Relaxed crystal structures

SbAs3Se4F6 (P21/m), relaxed in r2SCAN+D4:
{"group": "P2_1/m", "cell": {"a": 6.223, "b": 9.476, "c": 10.433, "beta": 92.72}, "sites": [["Sb", "2e", 0.0023, 0.25, 0.1757], ["As", "2e", 0.44, 0.25, 0.5158], ["As", "4f", 0.4783, 0.619, 0.1494], ["Se", "2e", 0.8216, 0.25, 0.56], ["Se", "2e", 0.8454, 0.25, 0.7823], ["Se", "4f", 0.3569, 0.0592, 0.6533], ["F", "2e", 0.2329, 0.25, 0.0636], ["F", "2e", 0.7665, 0.25, 0.2855], ["F", "4f", 0.138, 0.1083, 0.2784], ["F", "4f", 0.1418, 0.6097, 0.9261]]}

SbSe2F6 (P-1), relaxed in r2SCAN+D4:
{"group": "P-1", "cell": {"a": 5.324, "b": 6.538, "c": 9.179, "alpha": 77.54, "beta": 102.78, "gamma": 88.28}, "sites": [["Sb", "2i", 0.7012, 0.3321, 0.3135], ["F", "2i", 0.8291, 0.6028, 0.3081], ["F", "2i", 0.5611, 0.07, 0.294], ["F", "2i", 0.0347, 0.1959, 0.3918], ["F", "2i", 0.3645, 0.4651, 0.2252], ["F", "2i", 0.6482, 0.3041, 0.5118], ["F", "2i", 0.7474, 0.3578, 0.1101], ["Se", "2i", 0.2107, 0.171, -0.0031], ["Se", "2i", 0.8729, 0.0974, 0.8175]]}

SbSeOF7 (P1), relaxed in r2SCAN+D4:
{"group": "P1", "cell": {"a": 5.314, "b": 5.759, "c": 5.08, "alpha": 92.42, "beta": 99.68, "gamma": 102.31}, "sites": [["Sb", "1a", 0, 0, 0], ["O", "1a", 0.2662, 0.1284, 0.342], ["F", "1a", 0.1655, 0.2952, 0.8792], ["F", "1a", 0.8573, 0.7325, 0.1698], ["F", "1a", 0.2441, 0.8435, 0.8908], ["F", "1a", 0.7712, 0.1662, 0.1395], ["F", "1a", 0.7661, 0.9144, 0.6756], ["Se", "1a", 0.47, 0.3915, 0.3289], ["F", "1a", 0.6508, 0.3931, 0.6399], ["F", "1a", 0.2846, 0.5737, 0.4317]]}

SbOSeCl7 (P1), relaxed in r2SCAN+D4:
{"group": "P1", "cell": {"a": 6.081, "b": 6.496, "c": 6.999, "alpha": 96.18, "beta": 98.63, "gamma": 96.33}, "sites": [["Sb", "1a", 0, 0, 0], ["O", "1a", 0.2406, 0.1427, 0.2496], ["Cl", "1a", 0.2166, 0.1856, 0.8042], ["Cl", "1a", 0.8232, 0.8532, 0.2399], ["Cl", "1a", 0.2329, 0.7337, -0.0174], ["Cl", "1a", 0.8075, 0.2996, 0.0378], ["Cl", "1a", 0.732, 0.8348, 0.738], ["Se", "1a", 0.4052, 0.3718, 0.2835], ["Cl", "1a", 0.6545, 0.3044, 0.5112], ["Cl", "1a", 0.2307, 0.567, 0.4637]]}

SbSeOF7 (P1), relaxed in r2SCAN+D4:
{"group": "P1", "cell": {"a": 5.127, "b": 5.281, "c": 5.635, "alpha": 92.1, "beta": 93.28, "gamma": 96.95}, "sites": [["Sb", "1a", 0, 0, 0], ["O", "1a", 0.2351, 0.173, 0.2759], ["F", "1a", 0.2203, 0.1855, 0.7967], ["F", "1a", 0.806, 0.8416, 0.2416], ["F", "1a", 0.2153, 0.732, 0.0034], ["F", "1a", 0.7885, 0.272, 0.0194], ["F", "1a", 0.7746, 0.8322, 0.7578], ["Se", "1a", 0.4498, 0.4378, 0.2815], ["F", "1a", 0.6633, 0.3432, 0.4929], ["F", "1a", 0.2998, 0.6123, 0.4818]]}

SbSeOF7 (Cm), relaxed in r2SCAN:
{"group": "Cm", "cell": {"a": 6.94, "b": 7.98, "c": 5.741, "beta": 93.03}, "sites": [["Sb", "2a", 0, 0, 0], ["Se", "2a", 0.4399, 0, 0.2688], ["O", "2a", 0.1995, 0, 0.273], ["F", "2a", 0.2076, 0, 0.8034], ["F", "2a", 0.8083, 0, 0.7603], ["F", "2a", 0.8197, 0, 0.2361], ["F", "4b", 0.0015, 0.2382, 0.0102], ["F", "4b", 0.4792, 0.1544, 0.4704]]}

Sb2N2Se3F12 (P1), relaxed in r2SCAN+D4:
{"group": "P1", "cell": {"a": 5.704, "b": 6.442, "c": 8.735, "alpha": 81.64, "beta": 103.35, "gamma": 81.88}, "sites": [["Sb", "1a", 0.7012, 0.3321, 0.3135], ["F", "1a", 0.7244, 0.6057, 0.3615], ["F", "1a", 0.6673, 0.0718, 0.2386], ["F", "1a", 0.035, 0.2242, 0.4056], ["F", "1a", 0.3624, 0.4264, 0.2081], ["F", "1a", 0.6185, 0.2403, 0.5051], ["F", "1a", 0.7798, 0.4304, 0.1161], ["Sb", "1a", 0.2527, 0.6675, 0.6839], ["F", "1a", 0.1265, 0.4079, 0.7004], ["F", "1a", 0.3776, 0.9244, 0.6851], ["F", "1a", 0.9299, 0.8278, 0.623], ["F", "1a", 0.5749, 0.5055, 0.7552], ["F", "1a", 0.2524, 0.6687, 0.4683], ["F", "1a", 0.2442, 0.6654, 0.9008], ["Se", "1a", 0.1569, 0.1624, 0.9823], ["Se", "1a", 0.7938, 0.077, 0.8275], ["Se", "1a", 0.9963, 0.7859, 0.1541], ["N", "1a", 0.1951, 0.9635, 0.144], ["N", "1a", 0.7775, 0.872, 0.9692]]}

SbSeOF7 (P1), relaxed in r2SCAN+D3:
{"group": "P1", "cell": {"a": 5.115, "b": 5.284, "c": 5.631, "alpha": 92.11, "beta": 93.46, "gamma": 96.86}, "sites": [["Sb", "1a", 0, 0, 0], ["O", "1a", 0.2379, 0.1718, 0.2757], ["F", "1a", 0.2198, 0.1843, 0.7959], ["F", "1a", 0.8063, 0.8429, 0.2421], ["F", "1a", 0.2145, 0.7309, 0.0027], ["F", "1a", 0.7896, 0.2734, 0.0204], ["F", "1a", 0.772, 0.8335, 0.758], ["Se", "1a", 0.4507, 0.438, 0.2825], ["F", "1a", 0.6655, 0.3446, 0.4948], ["F", "1a", 0.2981, 0.6108, 0.4824]]}

SbSeOF7 (P21/m), relaxed in r2SCAN+D4:
{"group": "P2_1/m", "cell": {"a": 5.586, "b": 7.822, "c": 6.918, "beta": 92.48}, "sites": [["Sb", "2e", 0.0161, 0.25, 0.2788], ["Se", "2e", 0.2536, 0.25, 0.7366], ["O", "2e", 0.2662, 0.25, 0.496], ["F", "2e", 0.2821, 0.25, 0.1188], ["F", "2e", 0.7726, 0.25, 0.4562], ["F", "2e", 0.8089, 0.25, 0.0591], ["F", "4f", 0.022, 0.0065, 0.2812], ["F", "4f", 0.4596, 0.0919, 0.7758]]}

SbSeOF7 (P-1), relaxed in r2SCAN+D4:
{"group": "P-1", "cell": {"a": 6.05, "b": 8.59, "c": 8.07, "alpha": 61.53, "beta": 71.75, "gamma": 74.83}, "sites": [["Sb", "2i", 0.8356, 0.0522, 0.1465], ["O", "2i", 0.1727, 0.0388, 0.0305], ["F", "2i", 0.2166, 0.358, 0.0718], ["F", "2i", 0.7549, 0.2963, -0.0086], ["F", "2i", 0.8772, 0.123, 0.3291], ["F", "2i", 1.1281, 0.1887, 0.6445], ["Se", "2i", 0.182, 0.2715, 0.3145], ["F", "2i", 0.3895, 0.3794, 0.2991], ["F", "2i", -0.0433, 0.4308, 0.3355], ["F", "2i", 0.5082, 0.0485, 0.2754]]}
